Relaxed structures from a DFT study of As on Si's site at the C core of the basal 30° Shockley partial in SiC (P63mc)

They can include metastable forms and reference structures, such as a clean host or a free molecule. Learned potentials proposed many of the starting structures, and made any amorphous part.

The defect in the dipole's cell (AsC448Si447, net moment 1 μB), relaxed in r2SCAN:
896
Lattice="19.1785 -20.1684 -0.681 18.2296 20.1684 0.7312 0 0 12.3107" pbc="T T T"
Si 11.839 0.258 0.034
C 19.055 -2.834 0.149
Si 20.82 -2.2 0.126
C 15.375 -0.332 0.055
C 17.268 -17.957 0.194
Si 20.831 -17.331 0.2
C 20.898 -5.354 0.238
Si 19.107 -4.729 0.223
C 24.434 -2.8 0.181
Si 15.489 -2.22 0.178
Si 26.21 -2.137 0.194
C 15.551 -15.434 0.286
C 20.885 -15.44 0.252
Si 19.111 -14.808 0.262
C 19.14 -12.913 0.291
C 24.5 -12.925 0.316
Si 15.584 -12.288 0.325
Si 20.924 -12.289 0.292
C 15.593 -10.404 0.324
C 20.932 -10.397 0.302
Si 17.369 -9.772 0.301
Si 22.714 -9.762 0.323
C 17.363 -7.88 0.282
C 22.707 -7.861 0.316
Si 15.583 -7.262 0.296
Si 20.919 -7.244 0.281
C 15.563 -5.377 0.266
Si 13.782 -4.759 0.307
Si 24.474 -4.696 0.275
C 13.74 -2.864 0.265
C 13.805 -12.904 0.365
C 10.257 -10.391 0.429
C 26.288 -10.403 0.384
Si 12.037 -9.775 0.376
C 12.033 -7.894 0.356
Si 10.251 -7.289 0.423
Si 26.285 -7.211 0.391
C 10.247 -5.419 0.433
C 26.281 -5.299 0.357
Si 10.245 -2.34 0.391
Si 28.071 -9.768 0.451
C 28.067 -7.855 0.477
Si 8.474 -4.79 0.508
Si 29.895 -4.699 0.543
C 31.673 -5.35 0.597
C 8.478 -2.913 0.558
C 29.94 -2.801 0.604
C 3.214 -2.845 0.676
Si 4.991 -2.221 0.666
Si 31.754 -2.192 0.691
Si 8.637 0.241 0.654
C 5.054 -0.326 0.773
C 31.88 -0.297 0.838
Si 3.313 0.314 0.791
Si 35.419 0.321 0.841
Si 30.143 0.344 0.911
C 3.42 2.205 0.88
Si 7.043 2.79 0.947
C 8.839 2.115 1.001
C 30.202 2.242 1.026
Si 33.738 2.846 0.963
C 7.087 4.687 1
Si 5.3 5.34 0.968
Si 7.111 7.861 1.042
Si 28.48 2.972 1.141
Si 10.696 5.296 1.122
Si 32.017 5.375 1.07
C 10.689 7.212 1.124
C 28.491 4.827 1.163
Si 26.71 5.421 1.24
C 26.708 7.298 1.232
Si 12.472 7.854 1.204
Si 28.487 7.904 1.173
C 12.464 9.754 1.215
Si 24.926 10.398 1.231
C 24.927 12.279 1.229
Si 12.472 12.923 1.248
C 25 2.253 1.313
Si 12.521 2.782 1.341
C 12.496 4.681 1.252
C 23.183 4.753 1.319
Si 16.078 5.349 1.32
Si 21.405 5.373 1.338
C 16.053 7.245 1.279
C 21.384 7.265 1.307
Si 17.828 7.876 1.301
Si 23.154 7.897 1.284
C 17.818 9.765 1.292
C 23.149 9.776 1.268
Si 14.249 10.39 1.261
Si 19.597 10.399 1.293
C 14.253 12.291 1.283
C 19.603 12.292 1.303
Si 17.827 12.915 1.311
Si 23.157 12.908 1.276
C 17.852 14.805 1.343
C 23.172 14.79 1.31
Si 16.081 15.438 1.341
Si 21.408 15.431 1.344
Si 25.075 0.353 1.433
C 14.339 2.187 1.409
C 19.707 2.215 1.42
Si 17.919 2.836 1.416
Si 23.225 2.865 1.367
C 17.866 4.725 1.351
C 16.131 17.334 1.404
Si 17.921 17.964 1.423
C 23.345 -0.297 1.52
Si 19.807 0.32 1.522
C 18 19.859 1.502
C 18.057 -0.323 1.555
Si 14.45 0.295 1.579
C 19.928 -17.958 1.725
Si 18.164 -17.328 1.742
C 16.395 -2.847 1.718
C 21.733 -2.823 1.687
Si 18.152 -2.211 1.674
Si 23.503 -2.182 1.684
C 12.665 -0.358 1.667
C 18.214 -15.439 1.795
Si 16.445 -14.805 1.825
Si 21.79 -14.814 1.8
C 21.818 -12.915 1.829
Si 18.251 -12.29 1.835
C 18.26 -10.402 1.839
Si 20.039 -9.768 1.837
C 14.696 -7.883 1.844
C 20.031 -7.872 1.822
Si 18.249 -7.253 1.813
C 18.227 -5.365 1.774
C 23.583 -5.334 1.816
Si 16.443 -4.74 1.785
Si 21.784 -4.718 1.77
C 27.208 -2.721 1.814
Si 12.83 -2.241 1.801
C 16.47 -12.913 1.855
Si 12.924 -12.275 1.914
Si 23.605 -12.293 1.852
C 12.928 -10.398 1.907
C 23.61 -10.396 1.869
Si 14.703 -9.773 1.866
Si 25.394 -9.759 1.914
C 25.388 -7.848 1.919
Si 12.915 -7.27 1.882
Si 23.598 -7.23 1.859
C 12.897 -5.386 1.865
Si 27.192 -4.654 1.902
Si 9.364 -9.776 1.978
C 9.361 -7.901 1.968
Si 7.588 -7.278 2.029
Si 28.966 -7.223 2.034
Si 11.117 -4.769 1.957
C 11.075 -2.853 1.98
C 7.595 -5.404 2.057
C 28.976 -5.318 2.051
Si 5.836 -4.751 2.115
Si 7.656 -2.26 2.14
Si 29.052 -2.159 2.144
Si 32.581 -4.722 2.161
C 5.869 -2.857 2.179
C 32.632 -2.825 2.229
Si 2.344 -2.208 2.226
C 7.797 -0.368 2.238
Si 34.431 -2.201 2.27
C 2.412 -0.313 2.307
Si 0.662 0.319 2.324
Si 6.009 0.288 2.301
Si 27.637 0.551 2.346
C 34.52 -0.306 2.369
Si 32.762 0.329 2.404
Si 4.338 2.822 2.437
C 29.275 -0.293 2.455
C 6.118 2.177 2.454
C 32.844 2.22 2.497
C 4.391 4.715 2.491
Si 9.777 2.727 2.622
Si 31.092 2.861 2.567
C 9.79 4.646 2.627
C 31.125 4.75 2.615
Si 7.999 5.31 2.562
C 8.007 7.222 2.586
C 27.621 2.369 2.704
Si 29.37 5.419 2.694
C 29.376 7.296 2.704
Si 9.792 7.85 2.653
C 9.787 9.756 2.679
Si 11.569 10.393 2.745
Si 25.853 2.918 2.823
C 25.828 4.791 2.797
Si 13.396 5.328 2.792
Si 24.055 5.397 2.842
C 13.375 7.23 2.757
C 18.722 7.255 2.846
C 24.043 7.282 2.82
Si 15.155 7.866 2.807
Si 20.494 7.884 2.844
Si 25.817 7.903 2.778
C 15.144 9.759 2.805
C 20.486 9.77 2.83
C 25.815 9.776 2.761
Si 16.926 10.394 2.829
Si 22.262 10.402 2.812
C 11.569 12.301 2.772
C 16.932 12.291 2.844
C 22.267 12.29 2.817
Si 15.153 12.915 2.832
Si 20.495 12.915 2.844
C 11.606 2.133 2.883
C 22.359 2.23 2.925
Si 15.242 2.823 2.936
Si 20.58 2.848 2.944
C 15.192 4.713 2.858
C 20.529 4.736 2.888
Si 18.747 5.361 2.883
C 15.178 14.808 2.864
C 20.515 14.801 2.877
Si 18.748 15.436 2.893
C 26.056 -0.247 2.987
Si 22.449 0.335 3.038
C 17.041 2.206 2.964
C 18.792 17.33 2.952
C 15.411 -0.336 3.106
C 20.704 -0.312 3.08
Si 17.156 0.31 3.071
C 19.054 -2.835 3.227
Si 15.498 -2.225 3.245
Si 20.818 -2.199 3.204
C 17.268 -17.956 3.272
Si 20.833 -17.332 3.276
C 20.886 -15.441 3.329
Si 19.112 -14.809 3.339
C 15.567 -5.379 3.34
C 20.898 -5.354 3.316
Si 19.107 -4.73 3.301
C 13.75 -2.872 3.322
C 24.45 -2.787 3.257
Si 26.237 -2.117 3.278
Si 11.791 0.25 3.268
C 15.552 -15.434 3.364
C 13.806 -12.904 3.442
C 19.14 -12.913 3.369
C 24.499 -12.923 3.393
Si 15.585 -12.288 3.401
Si 20.925 -12.289 3.37
C 15.593 -10.404 3.399
C 20.932 -10.398 3.38
Si 17.37 -9.773 3.378
Si 22.714 -9.763 3.401
C 12.033 -7.895 3.433
C 17.364 -7.88 3.358
C 22.706 -7.862 3.394
Si 15.584 -7.263 3.373
Si 20.919 -7.245 3.359
C 26.284 -5.299 3.433
Si 13.787 -4.762 3.38
Si 24.48 -4.689 3.352
C 10.256 -10.39 3.508
C 26.288 -10.403 3.462
Si 12.037 -9.776 3.452
Si 28.071 -9.768 3.528
Si 10.252 -7.29 3.492
Si 26.286 -7.211 3.468
C 10.248 -5.42 3.503
C 28.067 -7.855 3.554
Si 8.476 -4.792 3.596
Si 29.894 -4.7 3.626
Si 10.23 -2.322 3.615
C 31.672 -5.351 3.676
C 8.474 -2.919 3.664
C 3.217 -2.844 3.748
C 29.936 -2.803 3.694
Si 4.996 -2.221 3.735
Si 31.748 -2.187 3.776
C 5.074 -0.326 3.815
Si 3.323 0.312 3.848
C 31.86 -0.293 3.935
Si 8.588 0.26 3.865
Si 35.421 0.321 3.92
Si 30.102 0.352 4.006
C 3.424 2.203 3.955
Si 7.034 2.803 4.03
Si 33.738 2.846 4.04
Si 5.298 5.344 4.046
C 8.812 2.138 4.093
C 30.205 2.24 4.11
C 7.081 4.696 4.079
Si 32.018 5.375 4.147
Si 7.111 7.861 4.119
C 10.22 -0.507 4.155
Si 28.475 2.928 4.228
C 28.486 4.803 4.245
Si 10.7 5.297 4.196
C 10.691 7.212 4.2
C 12.505 4.689 4.322
Si 26.712 5.415 4.318
C 26.709 7.294 4.31
Si 12.473 7.853 4.28
Si 28.487 7.906 4.252
C 12.465 9.754 4.292
C 23.149 9.776 4.345
Si 14.249 10.39 4.338
Si 24.926 10.399 4.308
C 24.928 12.281 4.307
Si 12.472 12.923 4.326
C 24.999 2.262 4.387
Si 12.543 2.796 4.409
Si 23.226 2.866 4.442
C 17.867 4.726 4.429
C 23.182 4.754 4.396
Si 16.079 5.35 4.397
Si 21.405 5.373 4.415
C 16.053 7.246 4.357
C 21.384 7.265 4.385
Si 17.828 7.876 4.379
Si 23.154 7.897 4.361
C 17.818 9.765 4.37
Si 19.597 10.399 4.371
C 14.253 12.291 4.36
C 19.603 12.292 4.381
Si 17.827 12.915 4.389
Si 23.158 12.909 4.351
C 17.852 14.804 4.422
C 23.173 14.792 4.383
Si 16.081 15.438 4.419
Si 21.409 15.431 4.42
Si 25.114 0.37 4.494
C 14.364 2.191 4.48
C 19.709 2.216 4.498
Si 17.922 2.837 4.493
C 16.131 17.333 4.481
Si 17.92 17.964 4.501
C 18.058 -0.321 4.633
C 23.365 -0.289 4.581
Si 14.551 0.296 4.636
Si 19.807 0.32 4.601
C 18 19.859 4.582
C 12.86 -0.372 4.706
C 19.931 -17.96 4.803
Si 18.166 -17.329 4.82
Si 21.786 -4.716 4.847
C 16.393 -2.846 4.796
C 21.736 -2.82 4.763
Si 18.151 -2.21 4.751
Si 23.507 -2.174 4.756
C 18.214 -15.439 4.873
Si 16.445 -14.805 4.903
Si 21.788 -14.811 4.878
C 16.47 -12.912 4.933
C 21.817 -12.913 4.907
Si 18.251 -12.29 4.913
Si 23.605 -12.293 4.93
C 18.26 -10.402 4.917
C 23.61 -10.396 4.947
Si 14.708 -9.778 4.944
Si 20.039 -9.768 4.915
C 14.707 -7.895 4.922
C 20.031 -7.872 4.9
Si 18.248 -7.254 4.891
Si 23.599 -7.23 4.935
C 12.929 -5.421 4.941
C 18.226 -5.365 4.852
C 23.584 -5.334 4.89
Si 16.441 -4.74 4.863
C 27.198 -2.731 4.895
Si 12.881 -2.266 4.869
Si 12.924 -12.274 4.991
C 12.929 -10.397 4.985
Si 25.394 -9.759 4.991
C 9.365 -7.89 5.047
C 25.389 -7.847 4.996
Si 12.931 -7.288 4.959
Si 11.156 -4.837 5.027
Si 27.189 -4.658 4.981
C 11.173 -3.006 5.038
Si 9.366 -9.77 5.057
Si 7.588 -7.278 5.108
Si 28.965 -7.225 5.111
C 7.59 -5.405 5.137
C 28.974 -5.321 5.129
Si 5.829 -4.755 5.193
Si 32.583 -4.723 5.238
Si 7.604 -2.25 5.218
Si 29.023 -2.148 5.223
C 5.844 -2.869 5.257
C 32.636 -2.828 5.305
Si 2.352 -2.208 5.303
Si 34.433 -2.201 5.346
C 7.62 -0.356 5.326
C 2.434 -0.313 5.382
C 34.526 -0.306 5.444
Si 0.672 0.318 5.401
Si 5.931 0.302 5.387
C 29.162 -0.262 5.516
Si 32.773 0.331 5.473
C 6.1 2.189 5.533
Si 4.332 2.832 5.516
C 32.848 2.221 5.575
Si 31.096 2.864 5.641
C 4.387 4.721 5.569
Si 8.003 5.311 5.639
Si 9.802 2.739 5.687
C 9.799 4.653 5.703
C 31.126 4.752 5.692
C 8.008 7.222 5.664
Si 9.793 7.85 5.73
C 27.591 2.373 5.777
Si 29.371 5.421 5.764
C 13.375 7.231 5.835
C 29.377 7.297 5.779
C 9.787 9.756 5.757
C 25.816 9.779 5.838
Si 11.57 10.393 5.822
C 11.57 12.3 5.85
C 10.257 -0.508 5.908
C 11.648 2.153 5.939
Si 25.838 2.929 5.898
C 15.193 4.716 5.938
C 25.822 4.798 5.876
Si 13.397 5.33 5.87
Si 24.051 5.401 5.92
C 18.722 7.255 5.924
C 24.042 7.284 5.898
Si 15.155 7.866 5.885
Si 20.494 7.885 5.922
Si 25.818 7.904 5.854
C 15.144 9.759 5.883
C 20.486 9.771 5.908
Si 16.926 10.394 5.906
Si 22.262 10.403 5.889
C 16.932 12.291 5.922
C 22.268 12.292 5.894
Si 15.153 12.915 5.909
Si 20.495 12.915 5.921
C 15.179 14.807 5.942
C 25.948 -0.284 6.043
C 17.046 2.208 6.044
C 22.363 2.23 6.003
Si 15.248 2.827 6.013
Si 20.582 2.847 6.023
C 20.529 4.736 5.966
Si 18.747 5.361 5.961
C 20.517 14.802 5.954
Si 18.749 15.437 5.97
C 18.796 17.331 6.03
Si 22.461 0.336 6.108
Si 27.59 0.554 6.14
C 15.437 -0.331 6.2
C 20.712 -0.311 6.157
Si 11.898 0.264 6.152
Si 17.172 0.312 6.161
C 17.268 -17.957 6.35
C 19.056 -2.834 6.304
C 24.433 -2.8 6.336
Si 15.506 -2.219 6.331
Si 20.821 -2.199 6.281
Si 26.209 -2.137 6.349
Si 20.833 -17.332 6.355
C 15.551 -15.434 6.442
C 20.886 -15.442 6.407
Si 19.112 -14.809 6.417
C 19.14 -12.913 6.447
Si 20.925 -12.289 6.448
C 17.364 -7.88 6.437
Si 20.92 -7.244 6.437
C 15.568 -5.378 6.421
C 20.899 -5.353 6.393
Si 19.108 -4.729 6.378
Si 24.474 -4.696 6.431
C 13.758 -2.872 6.412
C 13.805 -12.903 6.52
C 24.501 -12.926 6.471
Si 15.584 -12.288 6.481
C 15.593 -10.404 6.48
C 20.932 -10.398 6.457
C 26.288 -10.402 6.539
Si 12.037 -9.774 6.532
Si 17.37 -9.773 6.456
Si 22.714 -9.762 6.478
C 12.033 -7.892 6.512
C 22.707 -7.861 6.471
Si 15.585 -7.262 6.451
Si 26.285 -7.211 6.546
C 26.281 -5.299 6.512
Si 13.789 -4.761 6.459
Si 10.257 -2.307 6.513
C 10.257 -10.391 6.585
Si 28.071 -9.767 6.606
C 28.067 -7.855 6.632
Si 10.254 -7.282 6.579
C 10.252 -5.407 6.588
Si 8.481 -4.782 6.662
Si 29.895 -4.699 6.699
C 8.492 -2.903 6.709
C 31.673 -5.35 6.753
C 3.219 -2.844 6.83
C 29.94 -2.801 6.759
Si 4.998 -2.221 6.819
Si 31.753 -2.192 6.847
Si 8.685 0.247 6.776
C 5.074 -0.327 6.921
Si 3.324 0.312 6.944
C 31.88 -0.297 6.994
Si 35.419 0.321 6.997
C 3.424 2.203 7.035
Si 30.142 0.344 7.066
C 8.851 2.119 7.149
Si 7.049 2.788 7.099
Si 33.738 2.846 7.118
Si 5.302 5.339 7.123
C 30.202 2.242 7.181
C 7.089 4.686 7.155
Si 32.017 5.375 7.225
Si 7.111 7.862 7.196
Si 28.48 2.972 7.297
C 28.49 4.827 7.318
Si 10.699 5.299 7.276
C 10.69 7.213 7.279
Si 28.488 7.905 7.329
C 12.502 4.69 7.404
Si 26.71 5.421 7.395
C 16.053 7.247 7.435
C 26.708 7.298 7.387
Si 12.473 7.854 7.359
Si 23.154 7.897 7.439
C 12.465 9.754 7.37
C 17.818 9.765 7.447
C 23.149 9.776 7.423
Si 14.249 10.39 7.416
Si 19.597 10.399 7.449
Si 24.926 10.399 7.386
C 14.253 12.291 7.438
C 24.927 12.279 7.384
Si 12.472 12.923 7.404
Si 23.158 12.909 7.431
C 24.999 2.253 7.468
Si 12.546 2.796 7.478
Si 23.225 2.865 7.523
C 17.867 4.727 7.508
C 23.183 4.753 7.475
Si 16.079 5.351 7.476
Si 21.405 5.373 7.494
C 21.384 7.265 7.463
Si 17.828 7.876 7.457
C 19.603 12.292 7.458
Si 17.827 12.915 7.466
C 17.852 14.805 7.499
C 23.173 14.792 7.464
Si 16.08 15.438 7.497
Si 21.409 15.431 7.499
Si 25.075 0.353 7.589
C 14.36 2.196 7.558
C 19.71 2.216 7.577
Si 17.922 2.838 7.573
C 16.131 17.334 7.559
Si 17.921 17.964 7.578
C 12.798 -0.362 7.713
C 18.066 -0.32 7.718
C 23.344 -0.297 7.677
Si 14.519 0.307 7.707
Si 19.813 0.321 7.682
C 18 19.859 7.657
C 21.732 -2.822 7.844
Si 18.155 -2.209 7.831
Si 23.503 -2.181 7.84
C 19.929 -17.959 7.88
Si 18.165 -17.328 7.897
C 18.228 -5.365 7.93
Si 16.445 -4.739 7.941
Si 21.784 -4.718 7.926
C 16.399 -2.846 7.876
Si 12.854 -2.236 7.937
C 18.214 -15.439 7.95
Si 16.445 -14.805 7.98
Si 21.791 -14.815 7.955
C 16.471 -12.913 8.01
C 21.818 -12.916 7.985
Si 18.251 -12.29 7.99
Si 23.606 -12.293 8.007
C 18.26 -10.402 7.994
C 23.61 -10.396 8.024
Si 14.702 -9.771 8.021
Si 20.039 -9.768 7.993
C 14.695 -7.88 8
C 20.032 -7.872 7.978
Si 12.913 -7.264 8.038
Si 18.249 -7.253 7.969
Si 23.598 -7.23 8.015
C 12.896 -5.376 8.019
C 23.583 -5.334 7.972
C 27.208 -2.721 7.969
Si 12.924 -12.275 8.07
C 12.928 -10.397 8.062
Si 9.364 -9.774 8.132
Si 25.394 -9.759 8.069
C 9.362 -7.898 8.121
C 25.388 -7.847 8.074
Si 11.117 -4.745 8.111
Si 27.192 -4.654 8.058
C 11.075 -2.803 8.136
Si 7.588 -7.277 8.182
Si 28.966 -7.223 8.189
C 7.596 -5.403 8.208
C 28.976 -5.318 8.206
Si 5.838 -4.75 8.27
Si 32.581 -4.722 8.316
C 5.875 -2.855 8.332
Si 7.666 -2.26 8.292
Si 29.052 -2.159 8.299
C 32.632 -2.825 8.385
Si 2.346 -2.208 8.38
Si 34.431 -2.201 8.425
C 7.836 -0.368 8.383
C 2.417 -0.313 8.458
C 34.52 -0.306 8.524
Si 0.665 0.319 8.478
Si 6.027 0.286 8.451
Si 27.636 0.55 8.502
C 29.274 -0.293 8.61
Si 32.762 0.33 8.559
C 6.125 2.175 8.607
Si 4.342 2.82 8.591
C 4.393 4.713 8.646
C 32.844 2.22 8.652
Si 31.092 2.861 8.722
Si 7.997 5.314 8.717
C 8.007 7.224 8.741
Si 9.767 2.742 8.769
C 9.789 4.654 8.782
C 31.125 4.75 8.77
Si 29.37 5.419 8.85
Si 9.792 7.851 8.808
C 9.787 9.756 8.834
C 27.62 2.369 8.86
C 13.375 7.232 8.913
C 29.377 7.296 8.859
Si 25.818 7.904 8.933
C 25.815 9.777 8.916
Si 11.569 10.393 8.9
C 11.57 12.3 8.927
C 11.619 2.205 9.028
Si 25.853 2.918 8.978
C 15.192 4.716 9.017
C 20.528 4.736 9.045
C 25.828 4.791 8.952
Si 13.396 5.331 8.951
Si 18.746 5.361 9.04
Si 24.055 5.397 8.998
C 18.721 7.255 9.003
C 24.043 7.282 8.976
Si 15.155 7.867 8.963
Si 20.494 7.885 9
C 15.144 9.759 8.961
C 20.486 9.77 8.986
Si 16.926 10.394 8.984
Si 22.262 10.402 8.967
C 16.932 12.291 9
C 22.267 12.291 8.971
Si 15.153 12.915 8.987
Si 20.495 12.915 8.999
C 15.178 14.808 9.02
C 20.516 14.802 9.032
Si 18.748 15.436 9.048
C 26.055 -0.247 9.142
C 17.041 2.207 9.121
C 22.358 2.23 9.081
Si 15.243 2.827 9.092
Si 20.579 2.848 9.102
C 18.794 17.33 9.107
C 20.703 -0.311 9.241
Si 17.157 0.312 9.234
Si 22.449 0.335 9.197
C 15.412 -0.332 9.267
As 11.649 0.209 9.277
C 17.268 -17.956 9.427
Si 20.834 -17.332 9.431
C 19.053 -2.834 9.386
C 24.45 -2.787 9.413
Si 15.497 -2.221 9.402
Si 20.817 -2.199 9.362
Si 26.237 -2.117 9.433
C 15.552 -15.434 9.519
C 20.886 -15.441 9.484
Si 19.112 -14.809 9.494
C 19.14 -12.913 9.524
C 24.498 -12.922 9.548
Si 20.925 -12.289 9.525
C 20.932 -10.398 9.535
Si 17.369 -9.772 9.533
C 17.363 -7.879 9.513
C 22.706 -7.862 9.549
Si 15.584 -7.262 9.528
Si 20.919 -7.244 9.515
C 15.566 -5.376 9.496
C 20.898 -5.354 9.472
Si 13.786 -4.759 9.534
Si 19.107 -4.729 9.458
Si 24.48 -4.689 9.508
C 13.748 -2.866 9.477
C 13.806 -12.903 9.597
Si 15.585 -12.288 9.556
C 15.593 -10.404 9.554
C 26.288 -10.402 9.617
Si 12.037 -9.774 9.607
Si 22.714 -9.763 9.556
C 12.033 -7.892 9.588
Si 10.253 -7.285 9.644
Si 26.286 -7.211 9.623
C 26.283 -5.299 9.588
C 10.256 -10.389 9.662
Si 28.071 -9.767 9.683
C 28.067 -7.855 9.709
C 10.247 -5.413 9.655
C 31.672 -5.351 9.831
Si 8.471 -4.796 9.75
Si 29.894 -4.7 9.781
C 8.46 -2.929 9.821
C 29.936 -2.803 9.849
Si 10.209 -2.318 9.808
C 3.218 -2.844 9.902
Si 4.998 -2.221 9.889
Si 31.748 -2.187 9.931
C 5.078 -0.325 9.964
Si 3.325 0.312 9.999
C 31.86 -0.293 10.09
Si 8.558 0.267 10.051
Si 35.421 0.321 10.074
C 3.425 2.203 10.11
Si 30.102 0.352 10.161
C 8.813 2.141 10.245
Si 7.031 2.805 10.185
Si 33.739 2.846 10.195
C 7.08 4.697 10.234
Si 5.297 5.345 10.202
C 30.205 2.24 10.265
Si 32.018 5.375 10.302
Si 7.11 7.862 10.275
Si 28.475 2.928 10.383
C 28.486 4.803 10.4
Si 10.698 5.3 10.355
C 10.69 7.213 10.356
Si 12.473 7.853 10.437
Si 28.487 7.907 10.406
C 12.465 9.754 10.448
C 24.999 2.262 10.543
C 12.501 4.693 10.483
Si 26.712 5.415 10.473
C 16.052 7.246 10.514
C 21.384 7.265 10.54
C 26.709 7.295 10.465
Si 17.828 7.876 10.535
Si 23.154 7.897 10.516
C 17.818 9.765 10.525
C 23.149 9.776 10.5
Si 14.249 10.39 10.494
Si 19.597 10.399 10.526
Si 24.926 10.4 10.463
C 14.253 12.291 10.516
C 19.603 12.292 10.536
C 24.928 12.281 10.46
Si 12.472 12.923 10.481
Si 17.827 12.915 10.544
Si 23.158 12.909 10.506
C 23.173 14.792 10.537
C 10.07 -0.586 10.572
Si 25.115 0.37 10.65
C 14.351 2.19 10.633
Si 12.541 2.801 10.574
Si 23.226 2.866 10.598
C 17.865 4.725 10.586
C 23.183 4.754 10.552
Si 16.076 5.349 10.555
Si 21.405 5.374 10.571
C 17.852 14.805 10.577
Si 16.081 15.438 10.574
Si 21.409 15.432 10.575
C 16.132 17.333 10.636
C 23.365 -0.289 10.737
C 19.705 2.215 10.656
Si 17.917 2.836 10.652
Si 17.921 17.964 10.655
C 18.001 19.859 10.735
C 18.044 -0.321 10.799
Si 14.509 0.297 10.778
Si 19.8 0.32 10.762
C 21.736 -2.82 10.919
Si 18.146 -2.21 10.91
Si 23.508 -2.174 10.912
C 12.8 -0.377 10.863
C 19.931 -17.959 10.957
Si 18.165 -17.329 10.975
C 18.214 -15.439 11.028
Si 21.786 -14.809 11.034
Si 18.247 -7.253 11.046
C 18.224 -5.364 11.008
C 23.584 -5.335 11.046
Si 16.438 -4.738 11.02
Si 21.786 -4.716 11.003
C 16.386 -2.843 10.955
Si 12.861 -2.277 11.023
Si 16.445 -14.805 11.058
C 16.47 -12.912 11.088
C 21.816 -12.912 11.063
Si 12.924 -12.274 11.146
Si 18.251 -12.289 11.068
Si 23.605 -12.293 11.086
C 12.929 -10.397 11.139
C 18.259 -10.401 11.072
C 23.61 -10.395 11.102
Si 14.707 -9.778 11.099
Si 20.038 -9.768 11.07
Si 25.394 -9.759 11.147
C 14.706 -7.894 11.077
C 20.03 -7.872 11.055
Si 12.931 -7.288 11.115
Si 23.599 -7.23 11.091
C 12.928 -5.42 11.096
Si 27.189 -4.657 11.136
C 27.199 -2.731 11.05
Si 9.365 -9.771 11.21
C 9.364 -7.891 11.199
C 25.389 -7.847 11.152
Si 11.152 -4.844 11.186
C 11.162 -3.02 11.211
Si 7.586 -7.28 11.263
Si 28.965 -7.225 11.267
C 7.587 -5.41 11.292
C 28.974 -5.322 11.285
Si 5.826 -4.756 11.349
Si 32.583 -4.723 11.393
C 5.837 -2.87 11.415
Si 7.594 -2.249 11.378
Si 29.023 -2.148 11.378
C 32.637 -2.828 11.46
Si 2.352 -2.208 11.458
Si 34.433 -2.201 11.501
C 7.58 -0.352 11.506
C 2.433 -0.313 11.535
C 34.526 -0.306 11.599
Si 0.672 0.318 11.555
Si 5.905 0.307 11.551
Si 32.773 0.331 11.628
C 29.162 -0.262 11.671
C 6.094 2.193 11.689
C 32.848 2.221 11.73
Si 4.328 2.835 11.672
C 4.385 4.724 11.725
Si 9.791 2.738 11.848
Si 31.096 2.864 11.796
C 31.126 4.752 11.847
Si 8 5.311 11.795
C 8.007 7.223 11.819
C 27.592 2.373 11.933
C 9.793 4.652 11.86
Si 29.371 5.421 11.919
C 29.377 7.297 11.934
Si 9.792 7.85 11.886
C 9.787 9.756 11.912
C 25.822 4.798 12.031
Si 13.392 5.328 12.031
C 13.374 7.23 11.993
Si 15.154 7.866 12.041
Si 25.818 7.904 12.01
C 15.144 9.759 12.039
C 25.816 9.779 11.994
Si 11.569 10.393 11.978
Si 22.262 10.403 12.044
C 11.569 12.3 12.005
C 22.268 12.292 12.049
C 11.629 2.147 12.095
Si 25.838 2.929 12.053
C 15.188 4.711 12.095
C 20.529 4.736 12.121
Si 18.747 5.361 12.117
Si 24.052 5.401 12.075
C 18.722 7.255 12.08
C 24.042 7.285 12.053
Si 20.494 7.885 12.077
C 20.486 9.771 12.063
Si 16.925 10.394 12.062
C 16.932 12.291 12.077
Si 15.153 12.915 12.065
Si 20.495 12.915 12.076
C 15.179 14.807 12.097
C 20.517 14.802 12.109
Si 18.749 15.437 12.126
C 10.202 -0.541 12.161
C 25.949 -0.285 12.198
C 17.033 2.205 12.201
C 22.362 2.23 12.158
Si 15.233 2.82 12.173
Si 20.58 2.847 12.178
C 18.796 17.331 12.184
C 20.71 -0.312 12.312
Si 17.136 0.31 12.322
Si 22.46 0.335 12.263
Si 27.591 0.555 12.296
